Relaxed structures from a DFT study of these cases:
- an O vacancy near the interface of amorphous Al2O3 on amorphous InGaZnO4
- an O vacancy with added 2 F near the interface of amorphous Al2O3 on amorphous InGaZnO4

They can include metastable forms and reference structures, such as a clean host or a free molecule. Learned potentials proposed many of the starting structures, and made any amorphous part.

A periodic cell (Al52F2Ga20In20O157Zn20), relaxed in HSE06:
271
Lattice="11 0 0 0 11 0 0 0 25.6374" pbc="T T T"
O 7.58 9.463 0.212
O 0.266 9.904 0.223
Ga 8.311 3.756 0.305
In 2.587 3.945 0.487
O 5.702 7.191 0.637
Zn 6.927 0.227 0.659
Zn 3.552 0.542 0.67
In 9.41 9.072 1.034
Ga 5.686 5.304 1.063
O 8.986 5.325 1.086
In 3.581 7.516 1.05
O 1.395 7.709 1.11
O 5.836 3.218 1.168
In 10.961 6.129 1.151
O 3.835 5.396 1.276
O 3.061 2.204 1.635
O 9.093 2.676 1.599
Zn 0 2.877 1.612
O 3.341 9.807 1.58
O 0.394 0.948 1.721
Zn 1.464 9.646 1.814
O 0.93 4.461 2.171
O 5.81 0.28 2.322
O 9.655 7.536 2.501
O 8.8 10.569 2.456
Ga 5.809 2.104 2.564
O 6.372 5.554 2.848
Zn 8.44 5.805 2.938
Ga 10.364 0.286 3.075
O 4.29 7.693 3.055
Ga 2.841 2.011 3.432
Zn 8.857 2.855 3.504
O 0.403 9.717 3.474
In 4.261 9.869 3.464
O 1.051 6.692 3.676
O 7.174 2.049 3.793
O 4.597 2.654 3.876
Ga 10.749 7.966 3.926
Zn 4.987 4.666 3.97
Ga 1.342 4.852 3.962
O 2.899 0.339 4.131
In 7.368 10.906 4.099
Zn 2.871 7.09 4.221
O 9.318 4.538 4.255
In 6.006 7.316 4.264
O 1.627 2.991 4.352
O 6.02 9.375 4.402
O 10.114 1.447 4.477
O 3.201 5.163 4.557
O 7.896 6.88 4.947
Zn 1.593 10.168 5.025
O 2.939 8.803 5.086
Ga 5.674 2.406 5.511
O 6.164 4.2 5.512
O 8.735 10.074 5.469
Zn 0.126 2.95 5.669
O 10.615 8.102 5.715
O 6.552 0.876 5.905
O 0.852 4.91 5.882
In 8.241 4.995 5.933
O 5.048 6.816 6.095
In 2.778 4.043 6.386
In 9.758 0.534 6.47
In 8.642 8.216 6.502
O 4.122 2.337 6.587
Zn 0.262 6.543 6.715
O 0.802 10.731 6.712
In 3.842 8.276 6.88
O 9.725 2.6 7.035
Zn 2.739 0.943 7.075
O 1.486 2.533 7.179
O 4.132 10.381 7.222
O 9.368 6.311 7.346
Zn 5.623 5.375 7.367
O 1.695 7.706 7.606
In 6.368 10.779 7.597
O 7.049 8.776 7.72
O 7.424 4.43 7.756
Ga 0.811 9.331 7.937
O 3.981 4.495 8.017
O 8.413 0.421 8.116
In 8.067 2.562 8.491
O 6.058 1.907 8.646
Ga 4.373 2.713 8.604
O 10.117 9.099 8.661
In 0.209 3.016 8.793
O 4.197 8.313 8.946
Zn 8.52 5.529 8.995
O 3.341 1.126 9.075
Ga 3.885 10.203 9.113
O 5.938 6.072 9.28
O 1.983 9.771 9.354
O 10.991 1.08 9.513
O 9.4 3.814 9.64
Zn 2.24 7.589 9.559
In 6.283 8.114 9.56
O 5.726 10.311 9.672
In 9.387 10.927 9.941
O 1.542 3.958 10.019
Zn 1.71 0.548 10.137
O 8.288 7.088 10.208
Ga 9.931 7.957 10.158
Ga 4.67 5.288 10.349
O 4.377 3.45 10.405
O 0.423 6.965 10.376
Zn 6.185 1.127 10.459
O 8.118 1.499 10.541
O 3.265 6.484 10.699
Ga 2.736 3.163 11.291
O 9.745 9.415 11.329
In 0.869 5.347 11.585
O 2.104 1.499 11.717
In 9.114 2.859 11.731
O 3.364 9.308 11.871
Zn 7.479 6.315 11.964
Ga 4.221 7.489 11.968
O 5.91 8.404 11.968
O 5.45 0.968 12.143
O 5.382 5.843 12.059
O 10.879 3.622 12.31
O 8.13 4.587 12.428
Zn 5.005 10.197 12.417
O 2.521 4.505 12.498
O 10.047 1.115 12.857
Ga 0.895 1.267 13.075
Ga 9.789 8.987 13.138
O 8.317 7.786 13.206
F 4.302 2.963 13.279
Zn 4.06 5.062 13.441
Ga 2.269 9.077 13.351
O 3.309 7.304 13.534
O 0.528 8.275 13.469
Ga 5.791 1.958 13.605
O 0.261 5.651 13.666
O 7.588 2.334 13.773
Ga 6.715 8.421 13.801
O 1.536 10.746 13.901
Al 0.067 3.969 14.099
Al 7.884 4.141 14.105
O 6.239 10.148 14.126
F 6.029 4.283 14.255
O 1.03 2.514 14.367
O 9.492 9.982 14.635
Al 0.57 6.968 14.698
In 9.236 1.151 14.812
O 9.456 3.632 14.889
O 7.661 5.638 15.103
O 3.085 9.2 15.118
O 5.777 7.554 15.231
O 5.338 1.479 15.373
O 4.143 5.678 15.387
Al 3.638 7.479 15.35
Al 1.945 10.448 15.642
Al 5.908 5.638 15.724
O 1.966 6.722 15.7
Al 6.181 10.941 15.694
O 10.227 7.296 15.767
O 3.081 3.404 15.907
Al 1.43 2.511 16.117
O 0.67 4.261 16.092
Al 2.459 5.038 16.134
Al 9.837 9.037 16.11
O 7.816 0.372 16.227
Al 8.669 6.557 16.23
O 2.281 0.989 16.329
Al 4.606 2.753 16.449
O 8.187 8.321 16.417
O 0.484 9.707 16.398
O 10.572 1.858 16.543
Al 9.86 3.552 16.727
O 5.791 4.083 16.763
O 5.533 9.742 16.805
Al 6.504 8.2 16.937
O 8.11 2.816 17.302
O 8.992 5.123 17.259
O 3.956 7.657 17.302
O 6.74 6.367 17.351
Al 7.306 4.337 17.637
O 2.752 10.162 17.733
Al 7.908 1.16 17.81
O 2.515 5.22 17.893
Al 4.203 9.3 17.867
O 4.324 1.917 17.953
O 1.574 2.577 18.088
Al 1.01 9.589 18.097
Al 2.657 1.043 18.167
Al 2.744 6.877 18.368
O 10.366 3.51 18.544
Al 10.909 1.775 18.631
O 1.386 7.949 18.575
O 10.207 9.099 18.568
O 6.499 0.517 18.663
Al 1.169 4.293 18.685
O 6.698 8.462 18.727
O 9.335 0.805 18.773
O 0.886 0.203 18.851
O 0.145 5.747 18.949
Al 9.479 5.048 19.221
Al 7.21 6.767 19.163
O 8.954 6.839 19.308
Al 10.71 7.443 19.285
O 7.466 4.75 19.351
Al 5.133 1.496 19.496
O 4.553 9.342 19.652
Al 9.495 10.297 19.665
Al 6.384 9.951 19.805
O 3.359 0.881 19.908
O 3.48 6.734 19.966
O 1.904 4.233 20.372
O 5.96 6.382 20.372
O 0.464 1.914 20.457
O 5.999 2.796 20.468
O 8.004 10.137 20.502
Al 0.974 0.203 20.733
Al 6.164 4.617 20.803
Al 4.86 7.761 20.753
O 5.59 0.344 20.896
O 2.062 9.759 20.862
O 9.763 4.717 20.953
O 0.101 7.488 21.016
Al 3.754 10.457 20.959
Al 2.963 5.473 21.079
O 10.443 10.379 21.1
Al 1.308 2.992 21.491
O 6.208 8.779 21.47
O 4.388 4.566 21.655
Al 6.612 1.658 21.825
Al 0.058 5.784 21.806
Al 1.66 8.175 21.779
O 3.619 8.254 22.006
Al 7.601 9.613 22.139
O 1.826 6.288 22.152
O 8.271 2.344 22.255
O 7.192 4.848 22.317
Al 8.879 4.198 22.401
O 1 0.469 22.546
O 2.695 2.45 22.518
O 0.439 3.978 22.634
O 3.87 10.931 22.761
Al 4.153 3.352 22.92
Al 10.609 10.24 22.881
O 7.008 0.103 23.01
O 9.064 9.073 22.994
O 5.614 2.378 23.132
O 9.794 5.936 23.092
Al 2.471 0.846 23.313
O 0.767 8.857 23.277
O 5.042 6.461 23.599
Al 4.155 7.925 23.63
Al 6.583 5.759 23.715
Al 5.361 10.842 23.725
Al 9.288 7.458 23.759
Al 8.703 1.721 23.871
O 9.992 0.528 24.183
O 9.318 3.541 24.205
O 7.59 7.161 24.187
O 5.371 9.136 24.241
Al 0.105 3.925 24.325
O 4.071 3.472 24.683
O 2.835 8.053 24.756
O 2.145 0.521 24.968
Al 5.72 2.638 25.025
Al 1.046 8.39 25.007
O 6.699 4.614 25.107
O 5.201 0.807 25.22
O 7.506 1.956 25.178
O 1.005 5.123 25.217
O 10.275 7.655 25.221
Al 6.56 8.216 25.182
O 0.582 2.56 25.324
Al 0.437 0.735 25.49

A periodic cell (Al52F2Ga20In20O157Zn20, charge +2), relaxed in HSE06:
271
Lattice="11 0 0 0 11 0 0 0 25.6374" pbc="T T T"
O 7.563 9.465 0.219
O 0.235 9.898 0.217
Ga 8.284 3.747 0.305
In 2.573 3.944 0.501
O 5.669 7.187 0.605
Zn 6.918 0.232 0.659
Zn 3.524 0.543 0.66
Ga 5.671 5.31 1.048
In 3.561 7.518 1.045
In 9.393 9.069 1.029
O 8.984 5.308 1.08
In 10.954 6.122 1.142
O 1.379 7.711 1.109
O 5.833 3.223 1.169
O 3.822 5.394 1.296
O 3.06 2.195 1.646
O 9.066 2.655 1.595
Zn 10.973 2.87 1.6
O 3.326 9.827 1.601
O 0.387 0.943 1.719
Zn 1.448 9.657 1.791
O 0.924 4.44 2.167
O 5.824 0.283 2.347
O 9.649 7.533 2.489
O 8.787 10.571 2.459
Ga 5.795 2.108 2.557
O 6.377 5.564 2.828
Zn 8.448 5.801 2.919
O 4.307 7.707 3.035
Ga 10.352 0.287 3.066
Ga 2.844 2.002 3.437
Zn 8.851 2.847 3.492
O 0.398 9.724 3.459
In 4.254 9.879 3.473
O 1.047 6.679 3.654
O 7.147 2.085 3.816
O 4.596 2.67 3.882
Zn 4.988 4.678 3.929
Ga 1.328 4.85 3.949
Ga 10.761 7.968 3.893
In 7.36 10.907 4.082
O 2.919 0.362 4.216
O 9.379 4.522 4.224
Zn 2.87 7.085 4.156
In 6.03 7.324 4.223
O 1.66 3.001 4.38
O 6.011 9.38 4.428
O 10.121 1.449 4.476
O 3.212 5.174 4.547
O 7.925 6.862 4.902
O 2.909 8.787 5.044
Zn 1.567 10.154 5.01
Ga 5.747 2.426 5.46
O 6.193 4.234 5.492
O 8.735 10.081 5.46
Zn 0.138 2.95 5.655
O 10.655 8.128 5.687
O 6.596 0.894 5.909
O 0.867 4.917 5.884
In 8.335 4.995 5.903
O 5.087 6.828 6.067
In 2.794 4.032 6.324
In 8.672 8.2 6.426
In 9.78 0.527 6.453
O 4.191 2.387 6.6
Zn 0.313 6.574 6.688
O 0.831 10.742 6.723
In 3.837 8.273 6.806
Zn 2.777 0.932 6.977
O 9.785 2.589 7.049
O 1.55 2.542 7.18
Zn 5.739 5.35 7.212
O 4.138 10.376 7.159
O 9.418 6.324 7.306
O 1.715 7.717 7.623
In 6.434 10.759 7.559
O 7.507 4.423 7.718
O 7.102 8.753 7.663
O 4.023 4.549 7.998
Ga 0.867 9.355 7.952
O 8.462 0.414 8.123
Ga 4.425 2.618 8.55
In 8.115 2.555 8.482
O 6.12 1.9 8.66
O 10.204 9.137 8.73
In 0.265 3.027 8.776
O 4.187 8.277 8.873
O 3.359 1.107 9.035
Zn 8.614 5.525 8.96
Ga 3.923 10.205 9.039
O 5.988 6.007 9.253
In 6.272 8.045 9.408
O 2.047 9.775 9.393
O 0.029 1.13 9.575
O 9.453 3.806 9.639
Zn 2.315 7.65 9.588
O 5.739 10.311 9.572
Ga 4.42 5.221 9.738
In 9.44 10.932 9.947
O 1.568 4.038 10.021
Zn 1.754 0.564 10.13
O 8.514 7.024 10.221
Ga 10.077 8.001 10.215
O 4.379 3.447 10.319
Zn 6.234 1.057 10.447
O 0.603 7.062 10.514
O 8.159 1.497 10.564
O 3.398 6.407 10.684
Ga 2.765 3.182 11.233
O 9.847 9.463 11.39
O 6.212 8.477 11.5
O 2.103 1.545 11.714
In 9.162 2.904 11.678
In 0.918 5.38 11.661
Zn 7.954 6.449 12.025
O 3.542 9.159 12.006
Ga 4.05 7.327 12.111
O 5.583 0.78 12.165
O 10.871 3.709 12.349
O 5.951 7.268 12.282
O 8.113 4.605 12.422
O 2.636 4.527 12.459
Zn 5.25 9.98 12.502
O 10.056 1.165 12.927
Ga 0.919 1.296 13.096
F 4.322 2.769 13.24
Ga 9.891 9.12 13.213
O 8.478 7.855 13.303
Ga 2.305 9.07 13.418
Ga 5.817 1.796 13.61
O 3.13 7.199 13.637
O 0.55 8.323 13.589
O 0.335 5.685 13.772
O 7.501 2.409 13.885
O 1.604 10.775 13.899
Zn 3.586 4.428 14.032
F 5.824 4.628 14.024
Al 0.034 4.003 14.143
Al 7.857 4.172 14.097
O 6.33 9.991 14.215
O 1.066 2.581 14.364
Ga 7.125 8.352 14.406
Al 0.532 7.023 14.828
O 9.478 10.007 14.762
In 9.21 1.169 14.863
O 9.433 3.667 14.908
O 7.626 5.652 15.092
O 3.129 9.2 15.152
O 5.682 7.475 15.329
O 5.281 1.378 15.373
Al 3.583 7.46 15.427
O 4.023 5.674 15.544
Al 5.827 5.606 15.632
Al 1.996 10.469 15.659
O 3.085 3.442 15.837
Al 6.163 10.876 15.755
O 1.893 6.783 15.891
O 10.152 7.323 15.901
Al 1.373 2.505 16.136
O 0.661 4.259 16.156
O 7.975 8.305 16.234
O 7.781 0.367 16.262
O 2.303 1.031 16.326
Al 2.364 5.077 16.28
Al 8.598 6.522 16.303
Al 9.837 9.076 16.288
Al 4.595 2.695 16.44
O 0.537 9.705 16.371
O 10.556 1.862 16.521
O 5.812 4.024 16.61
Al 9.811 3.533 16.761
O 5.491 9.703 16.856
Al 6.327 8.088 17.033
O 8.076 2.805 17.325
O 8.961 5.085 17.27
O 6.751 6.298 17.384
O 3.964 7.656 17.392
Al 7.253 4.334 17.629
O 2.738 10.19 17.72
Al 7.86 1.157 17.844
Al 4.165 9.316 17.93
O 4.304 1.954 17.974
O 2.511 5.194 18.006
O 1.552 2.573 18.093
Al 1.022 9.6 18.069
Al 2.646 1.062 18.187
Al 2.711 6.88 18.433
O 10.092 9.102 18.372
O 10.333 3.481 18.566
O 1.343 7.97 18.596
O 6.45 0.495 18.669
Al 10.88 1.761 18.676
Al 1.129 4.27 18.747
O 0.846 0.185 18.843
O 9.308 0.797 18.769
O 6.684 8.415 18.755
O 0.108 5.728 18.909
Al 9.443 5.025 19.226
Al 7.188 6.721 19.215
O 8.933 6.835 19.269
Al 10.682 7.414 19.254
O 7.434 4.734 19.357
Al 5.109 1.482 19.523
Al 9.46 10.271 19.625
O 4.534 9.328 19.683
Al 6.354 9.923 19.834
O 3.346 0.861 19.906
O 3.433 6.737 20.027
O 1.845 4.225 20.42
O 5.918 6.352 20.395
O 0.446 1.891 20.46
O 5.979 2.779 20.476
O 7.987 10.116 20.492
Al 0.951 0.173 20.729
Al 6.123 4.59 20.835
Al 4.837 7.739 20.805
O 2.043 9.746 20.846
O 5.571 0.328 20.913
O 9.734 4.724 20.95
O 0.08 7.473 20.981
O 10.434 10.312 21.048
Al 3.733 10.435 20.99
Al 2.926 5.456 21.125
Al 1.26 2.967 21.528
O 6.199 8.761 21.473
O 4.349 4.532 21.667
Al 6.598 1.647 21.84
Al 0.027 5.782 21.816
Al 1.636 8.168 21.777
O 3.594 8.29 22.022
Al 7.584 9.608 22.145
O 1.786 6.29 22.179
O 8.254 2.34 22.256
O 7.168 4.837 22.324
Al 8.861 4.197 22.413
O 0.962 0.449 22.53
O 2.651 2.435 22.54
O 0.377 3.964 22.644
O 3.843 10.936 22.772
Al 4.118 3.324 22.938
Al 10.577 10.219 22.863
O 6.994 0.098 23.011
O 9.048 9.066 22.987
O 5.583 2.354 23.139
O 9.759 5.934 23.088
Al 2.429 0.825 23.317
O 0.741 8.847 23.265
O 5.018 6.475 23.541
Al 4.137 7.941 23.64
Al 6.555 5.766 23.711
Al 5.341 10.857 23.733
Al 9.263 7.453 23.765
Al 8.685 1.718 23.874
O 9.97 0.517 24.17
O 9.289 3.538 24.215
O 7.564 7.168 24.184
O 5.355 9.149 24.241
Al 0.076 3.917 24.341
O 4.051 3.465 24.696
O 2.815 8.063 24.759
O 2.111 0.502 24.969
Al 5.701 2.635 25.031
Al 1.022 8.387 25
O 6.672 4.62 25.102
O 5.184 0.806 25.238
O 7.483 1.952 25.177
O 0.994 5.112 25.217
O 10.259 7.646 25.217
Al 6.543 8.229 25.18
O 0.555 2.547 25.323
Al 0.404 0.726 25.486

A periodic cell (Al52F2Ga20In20O157Zn20, charge +1, net moment 1 μB), relaxed in HSE06:
271
Lattice="11 0 0 0 11 0 0 0 25.6374" pbc="T T T"
O 7.566 9.464 0.223
O 0.249 9.902 0.219
Ga 8.294 3.747 0.3
In 2.576 3.951 0.494
O 5.687 7.187 0.623
Zn 6.922 0.232 0.66
Zn 3.533 0.552 0.67
In 3.575 7.52 1.043
In 9.4 9.073 1.027
Ga 5.678 5.307 1.055
O 8.986 5.312 1.079
O 1.389 7.713 1.114
O 5.831 3.226 1.171
In 10.956 6.129 1.152
O 3.828 5.397 1.292
O 3.063 2.21 1.645
O 9.077 2.662 1.597
Zn 10.983 2.877 1.603
O 3.337 9.826 1.595
O 0.394 0.95 1.716
Zn 1.459 9.658 1.794
O 0.925 4.45 2.175
O 5.83 0.292 2.348
O 9.651 7.538 2.495
O 8.791 10.576 2.452
Ga 5.807 2.118 2.565
O 6.381 5.562 2.838
Zn 8.448 5.805 2.919
O 4.311 7.703 3.038
Ga 10.357 0.29 3.059
Ga 2.849 2.018 3.436
Zn 8.863 2.855 3.496
O 0.401 9.727 3.457
In 4.262 9.88 3.47
O 1.046 6.689 3.662
O 7.161 2.092 3.817
O 4.602 2.677 3.885
Zn 4.993 4.684 3.949
Ga 10.758 7.976 3.904
Ga 1.333 4.857 3.956
In 7.363 10.912 4.081
O 2.922 0.366 4.183
O 9.372 4.537 4.226
Zn 2.873 7.093 4.161
In 6.032 7.325 4.235
O 1.657 3.006 4.377
O 6.019 9.379 4.416
O 10.126 1.453 4.464
O 3.212 5.18 4.554
O 7.926 6.876 4.922
O 2.919 8.801 5.035
Zn 1.582 10.174 5.001
Ga 5.734 2.433 5.477
O 6.189 4.237 5.51
O 8.736 10.083 5.454
Zn 0.145 2.958 5.663
O 10.654 8.137 5.697
O 6.558 0.879 5.888
O 0.87 4.926 5.885
In 8.331 5.005 5.91
O 5.079 6.832 6.072
In 2.794 4.058 6.35
In 9.786 0.533 6.442
In 8.674 8.214 6.456
O 4.179 2.408 6.606
Zn 0.317 6.58 6.697
O 0.828 10.746 6.705
In 3.836 8.29 6.81
Zn 2.765 0.952 7.007
O 9.774 2.596 7.023
O 1.541 2.555 7.177
O 4.117 10.402 7.153
Zn 5.734 5.373 7.255
O 9.427 6.33 7.312
O 1.731 7.717 7.606
In 6.428 10.772 7.561
O 7.508 4.442 7.726
O 7.094 8.761 7.688
Ga 0.857 9.343 7.92
O 4.011 4.564 8.026
O 8.46 0.412 8.095
In 8.136 2.565 8.471
O 6.134 1.929 8.622
Ga 4.433 2.643 8.559
O 10.188 9.112 8.688
In 0.289 3.03 8.802
O 4.197 8.313 8.863
O 3.352 1.134 9.049
Zn 8.629 5.522 8.964
Ga 3.92 10.23 9.039
O 5.96 6.016 9.267
O 2.033 9.78 9.352
O 0.033 1.102 9.515
In 6.274 8.057 9.453
O 9.479 3.812 9.616
Zn 2.333 7.695 9.608
O 5.729 10.377 9.564
Ga 4.392 5.242 9.792
In 9.439 10.917 9.915
O 1.663 4.013 9.994
Zn 1.736 0.53 10.142
O 8.462 7.028 10.208
Ga 10.053 7.972 10.181
O 4.432 3.447 10.333
Zn 6.254 1.116 10.429
O 0.59 7.039 10.438
O 8.191 1.504 10.515
O 3.428 6.49 10.73
Ga 2.824 3.122 11.245
O 9.798 9.431 11.347
O 5.874 8.504 11.465
In 1.059 5.4 11.605
O 2.087 1.519 11.703
In 9.172 2.872 11.693
O 3.434 9.348 11.948
Zn 7.842 6.373 11.989
Ga 4.244 7.522 12.056
O 5.695 0.937 12.181
O 10.895 3.756 12.236
O 2.748 4.51 12.413
O 8.102 4.54 12.421
Zn 5.123 10.185 12.444
O 5.957 6.838 12.753
O 10.105 1.211 12.901
Ga 0.953 1.309 13.131
Ga 9.829 9.029 13.164
O 8.42 7.795 13.287
F 4.058 2.503 13.35
Ga 2.306 9.122 13.408
O 0.552 8.317 13.499
Ga 5.837 1.974 13.649
O 3.237 7.357 13.572
O 0.514 5.65 13.704
O 7.658 2.298 13.907
Al 0.01 4.019 14.002
F 5.893 4.018 13.954
Zn 3.64 4.347 14.015
Ga 6.732 8.134 13.968
O 1.55 10.789 13.962
Al 7.822 4.112 14.103
O 6.22 9.908 14.134
O 1.078 2.663 14.348
Al 0.617 7.015 14.72
O 9.497 9.983 14.674
In 9.225 1.095 14.838
O 9.467 3.864 14.882
O 7.452 5.593 15.095
O 3.092 9.227 15.187
O 5.347 1.402 15.393
O 4.069 5.663 15.449
Al 3.61 7.489 15.392
O 5.679 7.534 15.441
O 10.192 7.259 15.711
Al 1.94 10.454 15.715
Al 6.172 10.831 15.665
O 1.937 6.769 15.819
O 3.091 3.443 15.861
Al 5.789 5.7 15.907
Al 1.35 2.525 16.136
Al 8.641 6.486 16.134
Al 9.802 8.998 16.141
O 7.787 0.285 16.244
O 2.249 1.033 16.343
O 0.684 4.27 16.309
Al 2.381 5.08 16.268
O 10.523 1.894 16.421
O 8.13 8.231 16.381
O 0.459 9.678 16.418
Al 4.594 2.677 16.466
Al 9.824 3.573 16.723
O 5.761 4.037 16.718
O 5.518 9.734 16.868
Al 6.475 8.182 17.032
O 8.92 5.122 17.242
O 8.071 2.791 17.261
O 3.915 7.659 17.372
O 6.645 6.315 17.456
Al 7.267 4.306 17.649
O 2.7 10.175 17.728
Al 7.864 1.136 17.799
Al 4.156 9.312 17.889
O 4.268 1.919 17.986
O 2.538 5.215 17.997
O 1.514 2.556 18.123
Al 0.961 9.575 18.124
Al 2.605 1.043 18.204
Al 2.716 6.892 18.44
O 10.285 3.48 18.557
O 1.344 7.947 18.625
O 10.143 9.074 18.554
O 6.465 0.524 18.688
Al 10.865 1.781 18.739
Al 1.109 4.295 18.666
O 9.308 0.795 18.756
O 6.723 8.453 18.782
O 0.838 0.194 18.875
O 0.081 5.734 18.907
Al 7.186 6.741 19.215
Al 9.431 5.024 19.258
Al 10.662 7.418 19.307
O 7.448 4.699 19.372
O 8.918 6.809 19.373
Al 5.093 1.476 19.526
O 4.535 9.332 19.663
Al 9.459 10.288 19.669
Al 6.359 9.949 19.833
O 3.32 0.852 19.932
O 3.451 6.744 20.03
O 1.835 4.246 20.384
O 5.931 6.355 20.403
O 0.425 1.897 20.506
O 5.958 2.778 20.486
O 7.977 10.166 20.527
Al 0.953 0.177 20.758
Al 6.129 4.591 20.826
Al 4.847 7.749 20.788
O 5.557 0.327 20.922
O 2.028 9.735 20.863
O 9.758 4.687 20.976
O 0.084 7.449 21.029
Al 3.725 10.416 20.993
Al 2.93 5.456 21.105
O 10.418 10.353 21.1
Al 1.283 2.995 21.509
O 6.2 8.768 21.483
O 4.353 4.54 21.664
Al 6.59 1.643 21.835
Al 0.05 5.76 21.84
Al 1.639 8.157 21.789
O 3.609 8.303 22.019
O 1.819 6.288 22.191
Al 7.584 9.612 22.157
O 8.245 2.335 22.258
O 7.166 4.834 22.328
Al 8.85 4.186 22.415
O 2.667 2.436 22.524
O 0.978 0.439 22.563
O 0.44 3.986 22.66
O 3.846 10.93 22.784
Al 4.126 3.331 22.931
Al 10.583 10.22 22.889
O 6.996 0.102 23.029
O 9.046 9.064 23.006
O 5.588 2.357 23.145
O 9.772 5.918 23.111
Al 2.445 0.837 23.324
O 0.742 8.839 23.28
O 5.022 6.474 23.571
Al 4.144 7.943 23.636
Al 6.559 5.765 23.713
Al 5.343 10.853 23.74
Al 9.273 7.447 23.766
Al 8.678 1.707 23.871
O 9.969 0.519 24.188
O 9.299 3.529 24.206
O 7.573 7.16 24.189
Al 0.082 3.929 24.341
O 5.36 9.146 24.252
O 4.054 3.468 24.692
O 2.824 8.064 24.762
O 2.125 0.522 24.98
Al 5.704 2.638 25.031
Al 1.031 8.385 25.008
O 6.68 4.617 25.104
O 5.189 0.809 25.242
O 7.488 1.957 25.184
O 0.995 5.123 25.228
O 10.262 7.647 25.227
Al 6.551 8.222 25.183
O 0.563 2.559 25.326
Al 0.415 0.735 25.486
